Relaxed structures from a DFT study of these cases:
- (tert-butyl)phosphine adsorbed on bare Si(100), with buckled dimers (p(2×2))
- the reaction PH2(tBu) → PH(tBu)* + H* (PH2(tBu) = (tert-butyl)phosphine) on bare Si(100), with buckled dimers (p(2×2))
- the reaction PH2(tBu) → PH2* + tBu* (PH2(tBu) = (tert-butyl)phosphine) on bare Si(100), with buckled dimers (p(2×2))

They can include metastable forms and reference structures, such as a clean host or a free molecule. Learned potentials proposed many of the starting structures, and made any amorphous part.

A slab (C4H27PSi56), relaxed in r2SCAN+rVV10 with the first 32 atoms held:
88
Lattice="10.8715 0 0 0 10.8715 0 0 0 27.5" pbc="T T F"
H 0.814 0.798 6.007
H 6.227 0.815 6
H 1.92 1.904 6.007
H 7.338 1.927 6
H 3.515 3.532 6.007
H 8.969 3.509 6
H 4.622 4.638 6.007
H 10.08 4.62 6
H 6.25 6.233 6.007
H 0.791 6.251 6
H 7.356 7.339 6.007
H 1.903 7.362 6
H 3.533 8.945 6
H 8.951 8.968 6.007
H 4.644 10.056 6
H 10.057 10.074 6.007
Si 0 0 6.928
Si 5.436 0 6.928
Si 2.718 2.718 6.928
Si 8.154 2.718 6.928
Si 0 5.436 6.928
Si 5.436 5.436 6.928
Si 2.718 8.154 6.928
Si 8.154 8.154 6.928
Si 4.077 1.359 8.287
Si 9.513 1.359 8.287
Si 1.359 4.077 8.287
Si 6.795 4.077 8.287
Si 4.077 6.795 8.287
Si 9.513 6.795 8.287
Si 1.359 9.513 8.287
Si 6.795 9.513 8.287
Si 8.141 0.013 9.642
Si 5.481 2.671 9.638
Si 10.829 2.762 9.648
Si 2.709 5.444 9.643
Si 8.168 5.426 9.643
Si 0.046 8.106 9.638
Si 5.393 8.199 9.647
Si 2.727 10.862 9.646
Si 1.345 1.384 10.913
Si 4.099 4.049 10.897
Si 6.78 6.813 10.905
Si 9.532 9.49 10.891
Si 6.812 1.34 11.096
Si 9.489 4.098 11.103
Si 1.377 6.773 11.094
Si 4.057 9.539 11.102
Si 2.716 2.726 12.238
Si 5.444 5.428 12.212
Si 8.157 8.161 12.227
Si 10.868 10.864 12.216
Si 5.425 0.022 12.511
Si 8.134 2.729 12.506
Si 10.87 5.439 12.508
Si 2.719 8.148 12.498
Si 9.642 1.352 13.736
Si 1.381 3.94 13.738
Si 4.225 6.75 13.699
Si 1.211 9.511 13.745
Si 4.093 1.548 13.784
Si 6.616 4.07 13.775
Si 9.514 6.949 13.761
Si 6.782 9.373 13.754
Si 2.04 0.698 14.455
Si 7.447 6.129 14.465
Si 8.837 10.175 14.496
Si 3.296 4.849 14.777
Si 0.455 2.248 15.141
Si 5.867 7.692 15.159
Si 10.428 8.61 15.212
Si 4.991 3.177 15.305
H 2.076 7.178 16.355
P 2.721 5.966 16.693
H 0.125 4.555 16.803
H 3.911 6.439 17.284
H 10.742 6.227 17.355
C 0.251 5.243 17.641
H 2.114 3.218 17.665
C 1.71 5.314 18.099
C 2.24 3.932 18.481
H 10.514 4.867 18.468
H 3.297 3.961 18.755
H 1.516 7.303 18.982
H 1.674 3.563 19.341
C 1.853 6.302 19.26
H 2.884 6.365 19.614
H 1.23 5.958 20.09

A slab (C4H27PSi56), relaxed in r2SCAN+rVV10 with the first 32 atoms held:
88
Lattice="10.8715 0 0 0 10.8715 0 0 0 27.5" pbc="T T F"
H 0.814 0.798 6.007
H 6.227 0.815 6
H 1.92 1.904 6.007
H 7.338 1.927 6
H 3.515 3.532 6.007
H 8.969 3.509 6
H 4.622 4.638 6.007
H 10.08 4.62 6
H 6.25 6.233 6.007
H 0.791 6.251 6
H 7.356 7.339 6.007
H 1.903 7.362 6
H 3.533 8.945 6
H 8.951 8.968 6.007
H 4.644 10.056 6
H 10.057 10.074 6.007
Si 0 0 6.928
Si 5.436 0 6.928
Si 2.718 2.718 6.928
Si 8.154 2.718 6.928
Si 0 5.436 6.928
Si 5.436 5.436 6.928
Si 2.718 8.154 6.928
Si 8.154 8.154 6.928
Si 4.077 1.359 8.287
Si 9.513 1.359 8.287
Si 1.359 4.077 8.287
Si 6.795 4.077 8.287
Si 4.077 6.795 8.287
Si 9.513 6.795 8.287
Si 1.359 9.513 8.287
Si 6.795 9.513 8.287
Si 8.142 0.012 9.645
Si 5.483 2.671 9.638
Si 10.828 2.762 9.645
Si 2.707 5.447 9.644
Si 8.168 5.425 9.643
Si 0.044 8.111 9.642
Si 5.392 8.198 9.645
Si 2.729 10.858 9.643
Si 1.341 1.376 10.903
Si 4.102 4.053 10.893
Si 6.779 6.813 10.902
Si 9.533 9.494 10.903
Si 6.814 1.34 11.1
Si 9.49 4.097 11.102
Si 1.376 6.778 11.098
Si 4.057 9.536 11.102
Si 10.867 0.003 12.231
Si 2.718 2.716 12.213
Si 5.438 5.437 12.212
Si 8.151 8.16 12.229
Si 5.426 0.014 12.509
Si 8.14 2.727 12.51
Si 0 5.437 12.506
Si 2.717 8.154 12.506
Si 1.397 3.93 13.711
Si 4.225 6.757 13.71
Si 9.654 1.37 13.762
Si 4.078 1.534 13.767
Si 6.618 4.074 13.767
Si 9.505 6.944 13.76
Si 6.784 9.372 13.761
Si 1.21 9.52 13.762
Si 2.022 0.716 14.477
Si 7.436 6.132 14.475
Si 8.843 10.183 14.501
Si 3.308 4.846 14.761
Si 0.456 2.299 15.178
Si 5.855 7.698 15.177
Si 10.419 8.606 15.211
Si 4.993 3.16 15.274
H 1.019 5.615 16.694
P 2.423 5.741 16.686
H 2.573 7.143 16.695
H 3.223 3.13 17.814
H 5.021 4.903 17.814
H 1.584 3.497 18.377
C 2.939 5.215 18.382
H 4.675 6.547 18.379
C 2.643 3.721 18.526
C 4.437 5.491 18.526
H 1.059 5.863 19.285
H 2.324 7.104 19.29
C 2.132 6.034 19.391
H 2.922 3.405 19.534
H 4.749 5.208 19.535
H 2.422 5.732 20.401

A slab (C4H27PSi56), relaxed in r2SCAN+rVV10 with the first 32 atoms held:
88
Lattice="10.8715 0 0 0 10.8715 0 0 0 27.5" pbc="T T F"
H 0.814 0.798 6.007
H 6.227 0.815 6
H 1.92 1.904 6.007
H 7.338 1.927 6
H 3.515 3.532 6.007
H 8.969 3.509 6
H 4.622 4.638 6.007
H 10.08 4.62 6
H 6.25 6.233 6.007
H 0.791 6.251 6
H 7.356 7.339 6.007
H 1.903 7.362 6
H 3.533 8.945 6
H 8.951 8.968 6.007
H 4.644 10.056 6
H 10.057 10.074 6.007
Si 0 0 6.928
Si 5.436 0 6.928
Si 2.718 2.718 6.928
Si 8.154 2.718 6.928
Si 0 5.436 6.928
Si 5.436 5.436 6.928
Si 2.718 8.154 6.928
Si 8.154 8.154 6.928
Si 4.077 1.359 8.287
Si 9.513 1.359 8.287
Si 1.359 4.077 8.287
Si 6.795 4.077 8.287
Si 4.077 6.795 8.287
Si 9.513 6.795 8.287
Si 1.359 9.513 8.287
Si 6.795 9.513 8.287
Si 8.145 0.014 9.644
Si 5.482 2.676 9.64
Si 10.826 2.764 9.647
Si 2.705 5.445 9.643
Si 8.163 5.427 9.647
Si 0.043 8.108 9.64
Si 5.391 8.199 9.643
Si 2.729 10.861 9.643
Si 1.34 1.379 10.904
Si 4.102 4.061 10.9
Si 6.773 6.818 10.907
Si 9.53 9.489 10.899
Si 6.822 1.349 11.096
Si 9.491 4.099 11.106
Si 1.369 6.767 11.095
Si 4.056 9.534 11.096
Si 2.731 2.712 12.224
Si 5.442 5.426 12.227
Si 8.166 8.15 12.227
Si 0.007 10.86 12.223
Si 5.451 0.002 12.489
Si 8.151 2.729 12.521
Si 10.861 5.439 12.521
Si 2.716 8.139 12.489
Si 9.664 1.346 13.749
Si 4.228 6.798 13.744
Si 6.79 9.36 13.745
Si 1.21 9.483 13.749
Si 4.108 1.508 13.75
Si 1.37 3.925 13.75
Si 6.643 4.113 13.761
Si 9.478 6.948 13.76
Si 2.064 0.654 14.453
Si 3.427 4.743 14.478
Si 8.844 10.161 14.477
Si 7.528 6.063 14.768
Si 0.504 2.212 15.156
Si 4.996 3.172 15.207
Si 5.835 7.753 15.22
Si 10.419 8.594 15.207
H 8.641 3.092 16.328
H 10.497 4.937 16.309
P 7.805 5.791 17.022
C 8.591 3.212 17.413
C 10.387 5.007 17.394
H 6.55 5.499 17.59
H 8.092 7.048 17.586
H 7.58 2.954 17.738
H 10.645 6.025 17.697
H 0.235 4.316 17.838
C 8.976 4.628 17.845
H 9.293 2.497 17.85
C 8.835 4.786 19.36
H 7.824 4.552 19.699
H 9.088 5.797 19.686
H 9.522 4.093 19.852

A slab (C4H27PSi56), relaxed in r2SCAN+rVV10 with the first 32 atoms held:
88
Lattice="10.8715 0 0 0 10.8715 0 0 0 27.5" pbc="T T F"
H 0.814 0.798 6.007
H 6.227 0.815 6
H 1.92 1.904 6.007
H 7.338 1.927 6
H 3.515 3.532 6.007
H 8.969 3.509 6
H 4.622 4.638 6.007
H 10.08 4.62 6
H 6.25 6.233 6.007
H 0.791 6.251 6
H 7.356 7.339 6.007
H 1.903 7.362 6
H 3.533 8.945 6
H 8.951 8.968 6.007
H 4.644 10.056 6
H 10.057 10.074 6.007
Si 0 0 6.928
Si 5.436 0 6.928
Si 2.718 2.718 6.928
Si 8.154 2.718 6.928
Si 0 5.436 6.928
Si 5.436 5.436 6.928
Si 2.718 8.154 6.928
Si 8.154 8.154 6.928
Si 4.077 1.359 8.287
Si 9.513 1.359 8.287
Si 1.359 4.077 8.287
Si 6.795 4.077 8.287
Si 4.077 6.795 8.287
Si 9.513 6.795 8.287
Si 1.359 9.513 8.287
Si 6.795 9.513 8.287
Si 8.143 0.011 9.643
Si 5.48 2.674 9.642
Si 10.829 2.764 9.641
Si 2.708 5.445 9.647
Si 8.168 5.427 9.644
Si 0.046 8.108 9.646
Si 5.39 8.197 9.64
Si 2.727 10.859 9.644
Si 1.343 1.386 10.9
Si 4.1 4.056 10.906
Si 6.772 6.814 10.899
Si 9.533 9.494 10.903
Si 6.815 1.337 11.096
Si 9.503 4.105 11.097
Si 1.38 6.772 11.106
Si 4.049 9.523 11.095
Si 10.869 0.011 12.222
Si 2.707 2.727 12.227
Si 5.432 5.449 12.226
Si 8.142 8.162 12.226
Si 8.155 2.733 12.489
Si 0.011 5.433 12.525
Si 2.72 8.143 12.52
Si 5.42 10.869 12.49
Si 9.662 1.386 13.747
Si 4.079 1.511 13.743
Si 6.641 4.072 13.744
Si 1.395 3.923 13.767
Si 4.228 6.758 13.758
Si 9.5 6.948 13.753
Si 6.762 9.362 13.753
Si 1.206 9.522 13.75
Si 2.023 0.709 14.472
Si 7.439 6.129 14.477
Si 8.808 10.214 14.453
Si 3.348 4.809 14.773
Si 0.45 2.274 15.21
Si 5.036 3.115 15.218
Si 5.87 7.699 15.209
Si 10.368 8.656 15.162
H 0.403 5.924 16.308
H 2.28 7.771 16.309
P 3.084 5.083 17.027
C 0.511 5.869 17.394
C 2.308 7.667 17.396
H 2.787 3.828 17.591
H 4.342 5.363 17.595
H 0.256 4.855 17.71
H 3.312 7.933 17.736
C 1.921 6.257 17.843
H 10.659 6.566 17.827
H 1.596 8.385 17.81
C 2.06 6.121 19.362
H 1.807 5.116 19.707
H 3.07 6.361 19.698
H 1.371 6.822 19.841

A slab (C4H27PSi56), relaxed in r2SCAN+rVV10 with the first 32 atoms held:
88
Lattice="10.8715 0 0 0 10.8715 0 0 0 27.5" pbc="T T F"
H 0.814 0.798 6.007
H 6.227 0.815 6
H 1.92 1.904 6.007
H 7.338 1.927 6
H 3.515 3.532 6.007
H 8.969 3.509 6
H 4.622 4.638 6.007
H 10.08 4.62 6
H 6.25 6.233 6.007
H 0.791 6.251 6
H 7.356 7.339 6.007
H 1.903 7.362 6
H 3.533 8.945 6
H 8.951 8.968 6.007
H 4.644 10.056 6
H 10.057 10.074 6.007
Si 0 0 6.928
Si 5.436 0 6.928
Si 2.718 2.718 6.928
Si 8.154 2.718 6.928
Si 0 5.436 6.928
Si 5.436 5.436 6.928
Si 2.718 8.154 6.928
Si 8.154 8.154 6.928
Si 4.077 1.359 8.287
Si 9.513 1.359 8.287
Si 1.359 4.077 8.287
Si 6.795 4.077 8.287
Si 4.077 6.795 8.287
Si 9.513 6.795 8.287
Si 1.359 9.513 8.287
Si 6.795 9.513 8.287
Si 8.133 0.024 9.64
Si 5.471 2.686 9.645
Si 10.827 2.763 9.639
Si 8.177 5.413 9.646
Si 2.695 5.456 9.64
Si 0.032 8.119 9.645
Si 5.408 8.182 9.644
Si 2.73 10.86 9.647
Si 1.335 1.383 10.901
Si 4.078 4.071 10.901
Si 6.792 6.798 10.913
Si 9.518 9.512 10.901
Si 6.819 1.361 11.098
Si 9.505 4.086 11.111
Si 1.358 6.77 11.098
Si 4.072 9.518 11.085
Si 2.723 2.716 12.219
Si 5.481 5.381 12.228
Si 8.209 8.109 12.229
Si 0.001 10.869 12.218
Si 5.43 0.011 12.479
Si 8.16 2.718 12.529
Si 0.001 5.43 12.53
Si 2.707 8.159 12.478
Si 4.048 1.501 13.716
Si 4.135 6.711 13.726
Si 1.216 9.542 13.713
Si 6.879 9.456 13.726
Si 9.693 1.366 13.774
Si 1.353 3.895 13.774
Si 6.713 4.138 13.793
Si 9.453 6.878 13.794
Si 3.443 4.616 14.48
Si 6.253 7.338 14.475
Si 8.973 10.148 14.482
Si 2.135 0.582 14.753
Si 7.8 5.79 15.13
Si 5.054 3.098 15.163
Si 10.493 8.538 15.164
Si 0.455 2.262 15.263
H 2.826 9.174 16.723
P 2.998 10.574 16.694
H 4.404 10.681 16.703
H 0.411 0.57 17.823
H 2.217 2.331 17.795
H 3.859 1.962 18.348
C 2.492 0.252 18.386
H 0.748 9.802 18.406
C 2.8 1.746 18.509
C 0.994 10.858 18.54
H 3.099 9.243 19.317
H 4.372 10.478 19.293
C 3.299 10.313 19.403
H 0.689 0.285 19.546
H 2.532 2.075 19.516
H 3.013 10.628 20.41

A slab (C4H27PSi56), relaxed in r2SCAN+rVV10 with the first 32 atoms held:
88
Lattice="10.8715 0 0 0 10.8715 0 0 0 27.5" pbc="T T F"
H 0.814 0.798 6.007
H 6.227 0.815 6
H 1.92 1.904 6.007
H 7.338 1.927 6
H 3.515 3.532 6.007
H 8.969 3.509 6
H 4.622 4.638 6.007
H 10.08 4.62 6
H 6.25 6.233 6.007
H 0.791 6.251 6
H 7.356 7.339 6.007
H 1.903 7.362 6
H 3.533 8.945 6
H 8.951 8.968 6.007
H 4.644 10.056 6
H 10.057 10.074 6.007
Si 0 0 6.928
Si 5.436 0 6.928
Si 2.718 2.718 6.928
Si 8.154 2.718 6.928
Si 0 5.436 6.928
Si 5.436 5.436 6.928
Si 2.718 8.154 6.928
Si 8.154 8.154 6.928
Si 4.077 1.359 8.287
Si 9.513 1.359 8.287
Si 1.359 4.077 8.287
Si 6.795 4.077 8.287
Si 4.077 6.795 8.287
Si 9.513 6.795 8.287
Si 1.359 9.513 8.287
Si 6.795 9.513 8.287
Si 8.141 0.011 9.644
Si 5.465 2.683 9.641
Si 10.844 2.753 9.644
Si 8.167 5.425 9.643
Si 2.7 5.453 9.645
Si 0.038 8.12 9.645
Si 5.396 8.191 9.642
Si 2.737 10.854 9.642
Si 1.362 1.373 10.912
Si 4.081 4.06 10.911
Si 6.777 6.81 10.909
Si 9.531 9.501 10.918
Si 6.798 1.339 11.081
Si 9.509 4.098 11.083
Si 1.372 6.79 11.098
Si 4.057 9.518 11.096
Si 2.716 2.722 12.245
Si 5.406 5.456 12.22
Si 8.152 8.153 12.243
Si 0.032 10.86 12.229
Si 8.155 2.714 12.458
Si 10.868 5.443 12.5
Si 2.719 8.153 12.516
Si 5.444 10.855 12.494
Si 9.605 1.314 13.707
Si 4.009 1.413 13.733
Si 1.44 4.014 13.728
Si 6.709 4.123 13.707
Si 4.195 6.75 13.747
Si 9.514 6.939 13.774
Si 6.777 9.352 13.776
Si 1.233 9.541 13.759
Si 7.44 6.183 14.501
Si 8.85 10.125 14.489
Si 2.193 0.493 14.879
Si 0.527 2.209 14.942
Si 4.878 3.267 14.873
Si 3.194 4.989 14.961
Si 5.828 7.708 15.202
Si 10.447 8.596 15.187
H 0.11 2.568 16.327
P 2.385 5.739 16.945
H 3.224 6.889 16.984
H 3.195 2.835 17.326
H 5.183 4.47 17.38
C 2.819 3.31 18.238
H 1.732 3.205 18.253
C 3.244 4.774 18.329
C 4.763 4.899 18.294
H 5.081 5.942 18.352
H 3.225 2.753 19.088
H 5.2 4.359 19.141
C 2.712 5.385 19.631
H 1.627 5.298 19.7
H 2.976 6.441 19.712
H 3.153 4.862 20.486

A slab (C4H27PSi56), relaxed in r2SCAN+rVV10 with the first 32 atoms held:
88
Lattice="10.8715 0 0 0 10.8715 0 0 0 27.5" pbc="T T F"
H 0.814 0.797 6.007
H 6.227 0.815 6
H 1.92 1.904 6.007
H 7.338 1.927 6
H 3.515 3.532 6.007
H 8.969 3.509 6
H 4.622 4.638 6.007
H 10.08 4.62 6
H 6.25 6.233 6.007
H 0.791 6.251 6
H 7.356 7.339 6.007
H 1.903 7.362 6
H 3.533 8.945 6
H 8.951 8.968 6.007
H 4.644 10.056 6
H 10.057 10.074 6.007
Si 0 0 6.928
Si 5.436 0 6.928
Si 2.718 2.718 6.928
Si 8.154 2.718 6.928
Si 0 5.436 6.928
Si 5.436 5.436 6.928
Si 2.718 8.154 6.928
Si 8.154 8.154 6.928
Si 4.077 1.359 8.287
Si 9.513 1.359 8.287
Si 1.359 4.077 8.287
Si 6.795 4.077 8.287
Si 4.077 6.795 8.287
Si 9.513 6.795 8.287
Si 1.359 9.513 8.287
Si 6.795 9.513 8.287
Si 8.141 0.012 9.645
Si 5.473 2.677 9.646
Si 10.829 2.76 9.639
Si 2.706 5.449 9.646
Si 8.163 5.427 9.648
Si 0.041 8.116 9.646
Si 5.39 8.199 9.643
Si 2.738 10.852 9.641
Si 1.347 1.374 10.884
Si 4.087 4.058 10.913
Si 6.771 6.819 10.906
Si 9.533 9.503 10.913
Si 6.806 1.335 11.095
Si 9.496 4.094 11.094
Si 1.382 6.783 11.096
Si 4.063 9.526 11.107
Si 2.734 2.682 12.217
Si 5.435 5.435 12.235
Si 8.156 8.155 12.235
Si 0.036 10.861 12.214
Si 5.435 0.003 12.516
Si 8.147 2.716 12.49
Si 0.002 5.44 12.493
Si 2.714 8.156 12.518
Si 9.63 1.311 13.714
Si 4.027 1.474 13.75
Si 1.406 3.955 13.717
Si 1.239 9.566 13.75
Si 6.648 4.069 13.758
Si 4.227 6.797 13.775
Si 9.518 6.94 13.758
Si 6.79 9.36 13.774
Si 3.473 4.715 14.488
Si 7.463 6.125 14.494
Si 8.87 10.117 14.489
Si 2.262 0.456 14.947
Si 0.548 2.164 15.009
Si 5.008 3.113 15.19
Si 5.892 7.697 15.217
Si 10.471 8.584 15.19
H 8.96 3.588 16.011
H 10.292 4.756 16.069
H 3.718 9.616 16.528
C 9.844 3.898 16.579
C 10.841 2.748 16.747
H 9.26 1.256 16.96
P 2.802 10.587 17.03
H 1.679 4.078 17.055
H 3.819 0.692 17.231
C 10.164 1.586 17.48
C 1.182 3.235 17.545
H 10.826 0.726 17.596
H 9.501 4.24 17.562
H 1.924 2.447 17.693
H 9.862 1.913 18.482
H 0.859 3.576 18.534

A slab (C4H27PSi56), relaxed in r2SCAN+rVV10 with the first 32 atoms held:
88
Lattice="10.8715 0 0 0 10.8715 0 0 0 27.5" pbc="T T F"
H 0.814 0.798 6.007
H 6.227 0.815 6
H 1.92 1.904 6.007
H 7.338 1.927 6
H 3.515 3.532 6.007
H 8.969 3.509 6
H 4.622 4.638 6.007
H 10.08 4.62 6
H 6.25 6.233 6.007
H 0.791 6.251 6
H 7.356 7.339 6.007
H 1.903 7.362 6
H 3.533 8.945 6
H 8.951 8.968 6.007
H 4.644 10.056 6
H 10.057 10.074 6.007
Si 0 0 6.928
Si 5.436 0 6.928
Si 2.718 2.718 6.928
Si 8.154 2.718 6.928
Si 0 5.436 6.928
Si 5.436 5.436 6.928
Si 2.718 8.154 6.928
Si 8.154 8.154 6.928
Si 4.077 1.359 8.287
Si 9.513 1.359 8.287
Si 1.359 4.077 8.287
Si 6.795 4.077 8.287
Si 4.077 6.795 8.287
Si 9.513 6.795 8.287
Si 1.359 9.513 8.287
Si 6.795 9.513 8.287
Si 8.14 0.012 9.645
Si 5.474 2.677 9.646
Si 10.829 2.761 9.637
Si 2.707 5.449 9.645
Si 8.163 5.427 9.647
Si 0.042 8.117 9.645
Si 5.39 8.2 9.641
Si 2.737 10.852 9.64
Si 1.343 1.373 10.884
Si 4.088 4.057 10.912
Si 6.77 6.82 10.904
Si 9.533 9.503 10.911
Si 6.806 1.335 11.097
Si 9.496 4.094 11.093
Si 1.384 6.784 11.095
Si 4.063 9.527 11.106
Si 2.731 2.682 12.214
Si 5.436 5.436 12.235
Si 8.155 8.156 12.233
Si 0.037 10.856 12.217
Si 5.434 0.003 12.519
Si 8.151 2.716 12.493
Si 0.003 5.441 12.49
Si 2.717 8.155 12.517
Si 9.636 1.312 13.718
Si 1.409 3.959 13.713
Si 4.024 1.478 13.752
Si 6.65 4.071 13.758
Si 4.234 6.803 13.776
Si 9.519 6.941 13.755
Si 6.792 9.359 13.775
Si 1.244 9.562 13.752
Si 3.475 4.721 14.487
Si 7.462 6.128 14.491
Si 8.874 10.116 14.488
Si 2.261 0.455 14.95
Si 0.555 2.171 15.011
Si 5.005 3.119 15.188
Si 5.893 7.7 15.227
Si 10.474 8.581 15.19
H 10.006 4.632 15.999
H 8.832 3.305 16.074
H 3.972 9.868 16.529
C 9.694 3.755 16.576
C 10.842 2.755 16.747
H 1.461 4.337 16.955
P 3.003 10.785 17.033
H 9.51 1.049 17.059
H 2.025 9.768 17.233
C 10.351 1.547 17.549
C 1.134 3.433 17.477
H 1.996 2.771 17.588
H 9.357 4.107 17.558
H 0.267 0.805 17.703
H 10.008 1.876 18.536
H 0.811 3.734 18.48
